Relaxed surfaces of N20Ti19 (P-1)

Miller indices refer to the conventional cell with roughly a = 6.7 Å, b = 7.9 Å, c = 7.9 Å, alpha = 110.9°, beta = 104.7°, gamma = 85.2°. A slab's termination, or an adsorbate's site, needn't be the most stable one. Unless it was free, the lattice is the bulk crystal's, which may come from another functional.

A (31-2) slab (100 N and 95 Ti atoms), relaxed in r2SCAN:
195
Lattice="13.3498 0 0 -6.668 13.3469 0 0 0 23.3389" pbc="T T F"
N -4.665 12.682 7.283
N 4.667 0.664 7.422
N 11.364 0.659 7.415
N 0.688 1.989 7.419
N 3.329 3.327 7.42
N 10.144 3.284 7.417
N -0.673 4.661 7.411
N 1.98 6.007 7.396
N 8.719 6.138 7.445
N -2.012 7.348 7.407
N 4.662 7.348 7.398
N 0.659 8.674 7.397
N 7.34 8.692 7.42
N -3.339 10.025 7.412
N 3.348 10.006 7.401
N -0.682 11.329 7.394
N 6.013 11.348 7.429
N 2.002 12.674 7.4
Ti 9.267 1.411 7.531
N 7.284 1.868 7.46
N 5.866 4.709 7.461
Ti 10.606 5.304 7.534
Ti 6.71 6.583 7.549
Ti 2.662 8.016 7.481
Ti 2.655 1.283 7.593
Ti -1.3 2.633 7.552
Ti 5.375 2.709 7.562
Ti 1.339 3.985 7.571
Ti 3.957 5.37 7.561
Ti 0 6.678 7.563
Ti -4.009 8.059 7.57
Ti 5.348 9.333 7.567
Ti -1.332 9.358 7.565
Ti -5.336 10.737 7.598
Ti 1.343 10.653 7.559
Ti -2.732 12.019 7.578
Ti 4.028 12.031 7.566
Ti -6.603 13.324 7.6
Ti -0.03 13.301 7.565
N 2.671 8.009 9.432
Ti 11.28 0.685 9.55
N 9.309 1.352 9.541
Ti 7.363 2.066 9.519
N 5.332 2.669 9.542
N 12.007 2.667 9.543
Ti 9.927 3.363 9.463
Ti 6.08 4.666 9.525
N 10.669 5.329 9.533
Ti 8.642 5.921 9.507
N 6.666 6.652 9.546
N 5.336 9.339 9.548
N -2.628 12.002 9.524
N 13.295 0.014 9.562
Ti 4.607 0.628 9.558
N 2.694 1.384 9.554
Ti 0.706 1.931 9.573
Ti 3.343 3.399 9.57
N 1.328 3.994 9.56
N 7.998 3.997 9.648
Ti -0.668 4.668 9.561
N 3.997 5.361 9.565
Ti 1.975 6.046 9.615
N -0.016 6.675 9.565
Ti -2.009 7.328 9.565
Ti 4.638 7.323 9.586
N 9.344 8.012 9.557
Ti 7.333 8.617 9.574
Ti 0.699 8.652 9.613
N -1.347 9.337 9.553
Ti 3.312 9.998 9.6
Ti -3.378 10.093 9.563
N 7.983 10.626 9.559
N 1.358 10.659 9.566
Ti -0.601 11.299 9.561
Ti 6.06 11.376 9.578
N 4.014 12.011 9.555
Ti 2 12.688 9.56
N -0.015 13.345 9.553
Ti -2.739 12.03 11.541
Ti 0.046 0 11.616
Ti 2.659 1.258 11.639
N 10.014 3.332 11.604
Ti 6.715 6.621 11.647
Ti -5.32 10.731 11.644
N 4.672 0.67 11.672
N 11.351 0.686 11.661
Ti 9.337 1.406 11.7
N 0.645 1.978 11.678
N 7.324 1.994 11.667
Ti 5.34 2.695 11.653
Ti 11.95 2.664 11.723
N 3.329 3.333 11.674
Ti 1.313 3.941 11.679
N -0.674 4.664 11.662
N 5.999 4.663 11.664
Ti 10.649 5.28 11.695
Ti 3.945 5.425 11.676
N 1.96 5.94 11.671
N 8.7 6.001 11.658
Ti 0.046 6.711 11.661
N -2.002 7.339 11.672
N 4.733 7.322 11.667
Ti 9.339 8.006 11.669
N 0.595 8.689 11.672
N 7.331 8.672 11.667
Ti 5.282 9.3 11.678
Ti -1.387 9.39 11.692
N -3.372 10.01 11.68
N 3.368 10.071 11.668
Ti 1.383 10.586 11.663
N -0.671 11.348 11.674
N 6.002 11.347 11.677
Ti 4.015 12.07 11.66
N -4.686 12.679 11.735
N 1.999 12.678 11.665
Ti -0.012 13.316 11.686
Ti 8.068 3.981 11.797
Ti 2.016 6.013 13.739
Ti 4.629 7.359 13.726
Ti 3.353 9.965 13.724
N -2.67 12.014 13.691
Ti 4.634 0.598 13.82
Ti 11.29 0.733 13.766
N 2.687 1.312 13.798
N 9.302 1.28 13.785
Ti 0.716 1.979 13.789
Ti 7.389 2.036 13.781
N -1.299 2.65 13.777
N 5.343 2.666 13.786
Ti 3.328 3.323 13.778
N 1.314 4 13.784
N 7.956 4.009 13.815
Ti -0.731 4.635 13.761
Ti 5.929 4.712 13.778
N -2.654 5.385 13.78
N 3.97 5.352 13.773
Ti 8.706 5.918 13.776
N -0.007 6.672 13.791
N 6.675 6.674 13.786
Ti -2.005 7.394 13.765
N 9.335 7.999 13.782
Ti 0.691 8.688 13.753
Ti 7.337 8.683 13.774
N 5.344 9.336 13.774
N -1.338 9.359 13.793
Ti -3.313 10.09 13.832
N 1.331 10.65 13.774
N 8.009 10.682 13.805
Ti -0.751 11.345 13.814
Ti 5.996 11.343 13.778
N 4 12.017 13.779
Ti 1.985 12.612 13.769
N -0.004 13.342 13.797
N 6.671 13.344 13.796
N 2.657 8.002 13.907
Ti -4.598 12.649 13.876
Ti 9.341 1.381 15.745
Ti 11.931 2.687 15.739
Ti 10.665 5.274 15.741
Ti 13.297 0.031 15.787
Ti 2.729 1.253 15.808
Ti 5.358 2.71 15.774
Ti 1.3 3.98 15.773
Ti 8.06 3.992 15.761
Ti 3.986 5.358 15.78
Ti -0.02 6.678 15.772
Ti 6.66 6.653 15.774
Ti 9.337 7.952 15.769
Ti 5.328 9.333 15.775
Ti -1.381 9.428 15.79
Ti 1.372 10.641 15.778
Ti -5.278 10.707 15.805
Ti 3.989 12.026 15.768
Ti -0.047 13.302 15.777
N 11.308 0.675 15.92
N 4.712 0.796 15.878
N 0.632 2.005 15.924
N 7.329 2 15.917
N 3.326 3.337 15.939
N -0.684 4.663 15.91
N 6.01 4.682 15.945
N 1.98 6.005 15.937
N 8.668 5.986 15.927
N -2.012 7.319 15.919
N 4.669 7.337 15.942
Ti 2.667 7.996 15.858
N 0.666 8.663 15.941
N 7.34 8.663 15.932
N -3.391 9.873 15.894
N 3.348 10.004 15.943
N -0.538 11.302 15.878
N 6.001 11.35 15.928
N -4.816 12.727 15.922
N 1.999 12.684 15.919
N 9.994 3.329 16.056

A (1-23) slab (100 N and 95 Ti atoms), relaxed in r2SCAN:
195
Lattice="11.9354 0 0 5.9664 14.9293 0 0 0 23.2881" pbc="T T F"
N 8.937 5.952 7.259
N 5.97 11.95 7.317
N 2.981 0.02 7.364
N 5.965 0.011 7.381
N 8.952 0.018 7.379
N 11.946 0.03 7.365
N 2.991 3.002 7.374
N 5.974 2.98 7.401
N 8.95 2.985 7.398
N 11.931 3.017 7.384
N 2.994 5.965 7.382
N 5.983 5.952 7.403
N 11.925 5.975 7.391
N 5.985 8.94 7.397
N 8.945 8.942 7.405
N 11.827 8.863 7.419
N 15.025 8.86 7.417
N 8.948 11.948 7.385
N 11.837 12.046 7.44
N 15.01 12.05 7.419
Ti 1.503 1.501 7.532
Ti 4.465 1.494 7.455
Ti 7.453 1.511 7.546
Ti 10.455 1.528 7.544
Ti 13.408 4.49 7.538
Ti 4.517 7.438 7.539
Ti 13.403 7.56 7.517
Ti 7.465 10.427 7.522
Ti 10.527 10.44 7.532
Ti 4.381 10.474 7.499
Ti 7.455 13.448 7.514
Ti 13.422 13.364 7.527
Ti 10.417 13.461 7.536
Ti 16.437 13.482 7.508
Ti 4.497 4.462 7.554
Ti 7.502 4.517 7.579
Ti 10.398 4.514 7.57
Ti 7.495 7.409 7.575
Ti 10.375 7.41 7.578
N 4.466 1.483 9.409
Ti 0.02 0.013 9.545
N 1.51 1.492 9.543
N 7.455 1.498 9.532
N 10.441 1.506 9.537
Ti 11.981 2.955 9.549
N 7.424 4.436 9.535
N 10.479 4.45 9.529
N 4.484 4.481 9.542
N 13.424 4.496 9.527
Ti 2.994 5.979 9.532
Ti 11.861 5.988 9.525
N 4.482 7.466 9.529
N 7.425 7.505 9.537
N 10.479 7.514 9.54
N 13.422 7.476 9.477
Ti 8.946 8.902 9.544
Ti 5.93 8.993 9.536
Ti 12.007 9.039 9.481
Ti 14.875 9.027 9.475
N 7.458 10.45 9.517
N 4.458 10.471 9.506
N 10.446 10.456 9.514
Ti 8.949 11.947 9.538
Ti 11.998 11.906 9.51
Ti 14.873 11.895 9.477
Ti 5.954 11.953 9.455
N 7.463 13.438 9.524
N 10.435 13.444 9.528
N 13.429 13.44 9.518
N 16.412 13.445 9.52
Ti 14.929 14.922 9.531
Ti 2.982 0.043 9.575
Ti 5.944 0.015 9.57
Ti 5.907 2.934 9.613
Ti 3.001 2.969 9.588
Ti 8.942 3.053 9.552
Ti 6.048 5.96 9.564
N 13.439 10.47 9.623
Ti 13.405 7.497 11.535
N 0.005 0.006 11.637
N 8.955 0.002 11.64
Ti 1.579 1.494 11.648
Ti 7.377 1.506 11.64
Ti 10.445 1.5 11.644
N 6.018 3.048 11.647
N 11.936 2.998 11.648
Ti 4.486 4.404 11.635
Ti 10.405 4.535 11.583
Ti 7.533 4.557 11.61
N 2.985 5.979 11.649
N 11.921 5.995 11.65
Ti 7.508 7.446 11.617
Ti 10.421 7.423 11.613
N 5.968 8.956 11.635
N 11.931 8.97 11.644
N 14.927 8.959 11.644
Ti 10.462 10.453 11.623
N 5.955 11.931 11.586
N 8.955 11.947 11.632
N 11.937 11.95 11.639
N 14.937 11.934 11.639
Ti 13.465 13.394 11.634
N 8.904 14.881 11.641
N 11.987 14.88 11.638
N 2.935 3.049 11.65
N 8.95 2.994 11.651
Ti 13.392 4.535 11.654
N 5.967 5.983 11.657
N 8.967 5.998 11.702
Ti 4.46 7.476 11.665
N 8.954 8.973 11.653
Ti 4.501 10.506 11.675
Ti 7.414 10.483 11.671
Ti 7.389 13.372 11.678
Ti 16.452 13.394 11.705
Ti 10.436 13.525 11.654
Ti 13.452 10.432 11.753
Ti 5.954 0.03 13.701
Ti 8.91 0.045 13.739
Ti 3.048 0.066 13.675
N 7.445 1.508 13.745
Ti 3.011 2.985 13.718
Ti 5.974 2.957 13.713
Ti 8.935 2.987 13.743
Ti 5.973 5.982 13.75
N 13.418 7.459 13.665
Ti 5.976 9.027 13.744
N 4.443 10.415 13.748
Ti 8.874 11.969 13.724
N 10.438 13.448 13.746
Ti 5.98 14.876 13.737
N 1.501 1.502 13.756
N 10.449 1.494 13.751
Ti 11.928 3.008 13.757
N 4.487 4.485 13.76
N 7.459 4.491 13.764
N 10.445 4.484 13.768
N 13.428 4.489 13.77
Ti 2.924 6.024 13.778
Ti 8.968 5.976 13.833
Ti 11.985 6.035 13.811
N 4.476 7.473 13.774
N 7.464 7.48 13.771
N 10.464 7.458 13.782
Ti 8.992 8.936 13.752
Ti 11.983 8.903 13.813
Ti 14.851 8.89 13.808
N 7.497 10.424 13.752
N 10.44 10.463 13.759
N 13.435 10.453 13.811
Ti 14.997 11.941 13.763
Ti 11.928 11.95 13.756
N 13.433 13.434 13.761
N 7.498 13.493 13.753
N 16.379 13.48 13.759
N 4.49 1.517 13.879
Ti 1.503 1.489 15.742
Ti 10.436 1.472 15.744
Ti 4.547 10.519 15.71
Ti 7.427 10.52 15.713
Ti 10.405 10.492 15.749
Ti 7.42 13.412 15.709
Ti 13.449 13.439 15.75
Ti 16.46 13.415 15.718
Ti 10.425 13.468 15.735
Ti 4.491 1.506 15.833
Ti 7.453 1.499 15.756
Ti 10.42 4.447 15.78
Ti 4.505 4.468 15.752
Ti 7.467 4.481 15.774
Ti 13.435 4.566 15.761
N 3.085 5.883 15.848
Ti 4.395 7.489 15.756
Ti 7.457 7.502 15.766
Ti 10.541 7.455 15.789
Ti 13.455 10.369 15.771
N 0.005 0.015 15.89
N 2.982 0.02 15.887
N 2.99 2.989 15.907
N 5.975 2.98 15.924
N 8.945 2.97 15.923
N 11.939 2.981 15.909
N 11.847 5.879 15.869
N 5.974 5.982 15.903
N 5.977 8.987 15.883
N 8.936 8.989 15.891
N 11.832 9.07 15.871
N 15.031 9.066 15.869
N 8.939 11.977 15.885
N 11.928 11.964 15.906
N 14.933 11.954 15.897
N 11.931 14.927 15.914
N 14.927 14.912 15.904
N 8.952 5.98 15.972
N 5.985 11.977 16.029

A (031) slab (100 N and 95 Ti atoms), relaxed in r2SCAN:
195
Lattice="6.672 0 0 0.0226 26.7033 0 0 0 23.2778" pbc="T T F"
N 6.668 0.021 7.347
N 2.682 12.005 7.273
N 5.372 24.054 7.31
N 2.693 25.395 7.342
N 4.006 1.366 7.353
N 1.335 2.696 7.359
N 5.346 4.021 7.373
N 2.677 5.353 7.37
N 0.008 6.687 7.382
N 4.008 8.025 7.395
N 1.338 9.344 7.405
N 5.351 10.678 7.411
N 0.023 13.319 7.411
N 4.021 14.649 7.402
N 1.335 15.979 7.397
N 5.379 17.195 7.423
N 2.539 18.635 7.406
N 0.148 20.089 7.408
N 4.009 21.515 7.424
N 1.368 22.721 7.376
Ti 1.999 0.687 7.523
Ti 6.007 2.027 7.525
Ti 3.332 3.349 7.532
Ti 0.686 4.675 7.454
Ti 4.696 6.008 7.54
Ti 6.043 15.293 7.549
Ti 3.35 16.752 7.513
Ti 0.556 18.091 7.509
Ti 2.132 20.641 7.515
Ti 6.015 21.942 7.495
Ti 3.372 23.412 7.498
Ti 0.676 24.718 7.493
Ti 4.7 26.084 7.5
Ti 2.012 7.356 7.55
Ti 5.997 8.718 7.561
Ti 3.313 10.065 7.576
Ti 0.715 11.365 7.587
Ti 4.652 12.639 7.584
Ti 2.054 13.932 7.568
N 0.677 4.673 9.413
Ti 5.359 24.053 9.445
N 2 0.691 9.529
Ti 4 1.323 9.534
N 6.004 2.017 9.521
N 3.34 3.344 9.523
N 4.689 5.993 9.542
N 2.006 7.353 9.541
N 6.014 8.692 9.536
N 3.341 9.961 9.541
N 0.626 11.325 9.545
N 4.737 12.702 9.538
N 2.018 14.076 9.532
Ti 3.985 14.625 9.534
N 6.026 15.343 9.523
Ti 1.349 16.092 9.516
N 3.345 16.687 9.476
Ti 5.291 17.43 9.482
N 0.665 18.046 9.507
Ti 2.759 18.729 9.472
Ti 6.622 20.001 9.481
N 2.031 20.704 9.503
Ti 4.068 21.301 9.489
N 6.038 22.036 9.49
Ti 1.375 22.708 9.5
N 3.364 23.371 9.502
N 0.691 24.698 9.509
Ti 2.675 25.396 9.511
N 4.7 26.046 9.512
Ti 0.046 26.7 9.52
Ti 1.325 2.701 9.566
Ti 5.369 4.045 9.578
Ti 2.648 5.338 9.579
Ti 0.029 6.635 9.582
Ti 4.027 7.948 9.559
Ti 1.375 9.407 9.553
Ti 5.241 10.703 9.558
Ti 0.126 13.314 9.558
N 4.689 19.369 9.609
Ti 3.346 16.706 11.534
N 0.007 0.003 11.62
Ti 2.021 0.611 11.626
N 4.008 1.344 11.632
Ti 6.027 2.079 11.645
N 1.337 2.594 11.635
Ti 3.229 3.38 11.641
N 5.27 3.979 11.638
N 2.75 5.376 11.64
Ti 4.791 5.975 11.637
N 0.011 6.761 11.643
Ti 1.993 7.277 11.633
N 4.012 8.011 11.646
Ti 3.31 10.073 11.601
Ti 0.73 11.398 11.597
Ti 4.631 12.657 11.588
Ti 2.045 13.992 11.615
N 1.347 16.016 11.637
N 5.363 17.356 11.639
Ti 0.685 18.029 11.639
N 2.68 18.703 11.639
N 0.024 20.042 11.64
Ti 2.024 20.709 11.618
N 4.015 21.369 11.624
N 1.362 22.696 11.617
N 5.365 24.03 11.569
N 2.701 25.344 11.619
Ti 5.999 8.745 11.651
N 1.341 9.352 11.658
N 5.342 10.715 11.658
N 2.678 12.029 11.709
N 6.681 13.363 11.661
N 4.028 14.689 11.654
Ti 6.018 15.35 11.66
Ti 4.697 19.352 11.744
Ti 5.998 22.067 11.663
Ti 3.412 23.402 11.69
Ti 0.641 24.661 11.681
Ti 4.733 25.985 11.676
N 2.006 0.663 13.741
Ti 3.994 1.407 13.719
N 6.014 2.002 13.737
Ti 1.319 2.72 13.696
N 3.331 3.363 13.736
Ti 5.372 4.018 13.699
Ti 2.651 5.31 13.699
Ti 0.024 6.654 13.712
Ti 4.02 8.033 13.743
N 6.02 8.664 13.749
N 3.354 16.689 13.669
Ti 4.058 21.434 13.744
N 6.024 21.982 13.746
Ti 1.245 22.744 13.72
N 3.306 23.356 13.739
N 0.744 24.734 13.733
Ti 2.802 25.356 13.72
N 4.702 26.098 13.737
Ti 6.668 26.652 13.725
N 4.68 6.011 13.755
N 2.017 7.339 13.757
Ti 1.324 9.358 13.758
N 3.342 10.013 13.766
Ti 5.368 10.663 13.767
N 0.679 11.36 13.769
Ti 2.684 12.006 13.833
N 4.678 12.688 13.776
Ti 6.668 13.35 13.778
N 2.005 14.022 13.787
Ti 3.975 14.757 13.789
N 6.012 15.355 13.775
Ti 1.421 16.058 13.797
Ti 5.283 17.329 13.806
N 0.706 18.013 13.771
Ti 2.752 18.629 13.796
N 4.698 19.371 13.802
Ti 0.022 19.966 13.762
N 2.017 20.716 13.755
N 0.671 4.682 13.865
Ti 2.023 0.637 15.717
Ti 6.008 1.999 15.728
Ti 3.324 3.347 15.738
Ti 4.688 6.006 15.745
Ti 2 20.766 15.728
Ti 5.989 22.126 15.71
Ti 3.391 23.419 15.693
Ti 0.656 24.694 15.691
Ti 4.73 25.994 15.701
Ti 0.662 4.68 15.824
Ti 2.013 7.328 15.753
Ti 6.021 8.668 15.755
Ti 3.343 9.974 15.778
Ti 0.695 11.341 15.785
Ti 4.67 12.647 15.78
Ti 2.028 14.116 15.783
Ti 5.911 15.418 15.763
Ti 0.815 17.967 15.769
Ti 4.692 19.307 15.765
N 0.01 0.011 15.872
N 4.012 1.33 15.883
N 1.341 2.668 15.896
N 5.343 4.003 15.907
N 2.674 5.334 15.905
N 0.013 6.659 15.918
N 4.014 7.989 15.925
N 1.352 9.334 15.931
N 5.35 10.664 15.936
N 6.675 13.338 15.902
N 4.034 14.544 15.854
N 1.222 15.97 15.87
N 5.504 17.423 15.872
N 2.664 18.863 15.855
N 0.036 20.079 15.881
N 4.022 21.41 15.876
N 1.348 22.74 15.867
N 2.692 25.381 15.867
N 2.671 12.004 15.968
N 5.36 24.054 16.005
